Relaxed structures: I41/a CaWO4(001) on I41/amd TiO2(112)

1 cell of CaWO4(001) on 1 of TiO2(112), with [010] along [1-10]; the film is strained by +4.5% and +2.5% in the plane and −2.8% along its normal. The learned potential PET-MAD placed the film on the substrate, for up to three pairs of terminations. DFT then relaxed up to 6 Å on each side of the interface, with the rest of the substrate held and the rest of the film rigid, and the same atoms of each slab alone.

The interface (7 Ca, 60 O, 16 Ti and 7 W atoms), relaxed in r2SCAN+rVV10:
90
Lattice="5.3533 0 0 0 5.4594 0 0 0 50.4" pbc="T T F"
O 5.276 2.22 6.558
O 4.09 4.95 6.56
Ti 4.228 1.005 7.546
Ti 5.136 3.733 7.545
O 0.067 0.151 8.539
O 3.947 2.88 8.54
O 2.679 0.786 8.801
O 1.334 3.515 8.802
Ti 2.595 2.453 9.828
Ti 1.419 5.182 9.825
O 1.326 1.464 10.793
O 2.688 4.193 10.795
O 3.99 2.121 11.178
O 0.023 4.851 11.177
Ti 0 1.102 12.139
Ti 4.015 3.832 12.139
O 4.015 0.102 13.112
O 0 2.831 13.112
O 1.338 0.79 13.499
O 2.677 3.52 13.499
Ti 1.338 2.519 14.472
Ti 2.677 5.249 14.472
O 2.677 1.519 15.445
O 1.338 4.249 15.445
O 0 2.208 15.832
O 4.015 4.937 15.832
Ti 4.015 1.207 16.805
Ti 0 3.937 16.805
O 0 0.207 17.778
O 4.015 2.937 17.778
O 2.677 0.895 18.165
O 1.338 3.625 18.165
Ti 2.677 2.625 19.138
Ti 1.338 5.354 19.138
O 1.306 1.631 20.078
O 2.689 4.355 20.105
O 4.004 2.299 20.508
O 0.001 5.021 20.502
Ti 5.343 1.302 21.461
Ti 4.03 4.025 21.474
O 4.092 0.252 22.507
O 5.277 2.986 22.526
O 1.394 1.006 22.69
O 2.627 3.711 22.759
Ti 2.597 0.1 23.706
Ti 1.372 2.872 23.82
O 2.569 1.683 24.737
O 1.306 4.523 24.701
O 3.801 4.72 25.324
O 0.027 2.24 25.398
W 4.454 3.451 26.363
Ca 1.564 0.681 26.544
O 3.109 2.737 27.313
O 0.271 4.294 27.439
O 0.218 1.587 28.221
O 3.066 5.453 28.232
W 4.326 0.777 29.223
Ca 1.697 3.49 29.157
O 3.51 2.08 30.159
O 5.151 4.955 30.176
O 0.819 2.035 30.932
O 2.5 4.987 30.93
W 1.659 0.78 31.909
Ca 4.338 3.508 31.923
O 2.903 1.606 32.903
O 0.426 5.402 32.908
O 0.428 2.672 33.671
O 2.901 4.335 33.675
Ca 4.34 0.777 34.657
W 1.66 3.51 34.672
O 2.499 2.255 35.649
O 0.819 4.767 35.647
O 5.177 2.257 36.403
O 3.495 4.765 36.404
Ca 1.662 0.779 37.395
W 4.336 3.51 37.381
O 3.102 2.672 38.38
O 0.226 4.335 38.375
O 0.251 1.581 39.181
O 3.074 5.429 39.183
W 4.338 0.779 40.158
Ca 1.662 3.504 40.185
O 3.478 2.051 41.099
O 5.193 4.963 41.095
O 0.737 2.103 41.965
O 2.575 4.902 41.974
W 1.652 0.772 42.841
Ca 4.334 3.506 42.788
O 2.802 1.664 43.827
O 0.491 5.343 43.822

The strained slab of I41/a CaWO4(001) alone (7 Ca, 28 O and 7 W atoms), relaxed in r2SCAN+rVV10:
42
Lattice="5.3533 0 0 0 5.4594 0 0 0 32" pbc="T T F"
O 5.201 2.348 6.832
O 3.462 4.671 6.833
W 4.333 3.509 7.825
Ca 1.658 0.777 7.882
O 3.014 2.593 8.711
O 0.299 4.422 8.711
O 0.23 1.632 9.566
O 3.086 5.382 9.566
W 4.335 0.778 10.538
Ca 1.657 3.507 10.491
O 3.512 2.052 11.496
O 5.156 4.964 11.499
O 0.817 2.032 12.279
O 2.498 4.984 12.277
W 1.657 0.776 13.255
Ca 4.336 3.505 13.269
O 2.901 1.602 14.249
O 0.424 5.398 14.255
O 0.426 2.669 15.018
O 2.9 4.331 15.022
Ca 4.338 0.774 16.004
W 1.658 3.506 16.019
O 2.497 2.251 16.995
O 0.817 4.764 16.993
O 5.175 2.254 17.75
O 3.494 4.762 17.751
Ca 1.66 0.775 18.742
W 4.334 3.506 18.728
O 3.1 2.669 19.727
O 0.224 4.332 19.722
O 0.249 1.578 20.528
O 3.072 5.425 20.53
W 4.336 0.776 21.505
Ca 1.66 3.501 21.532
O 3.476 2.047 22.446
O 5.191 4.96 22.442
O 0.735 2.1 23.312
O 2.573 4.899 23.321
Ca 4.332 3.503 24.134
W 1.65 0.769 24.188
O 2.8 1.661 25.174
O 0.489 5.34 25.168
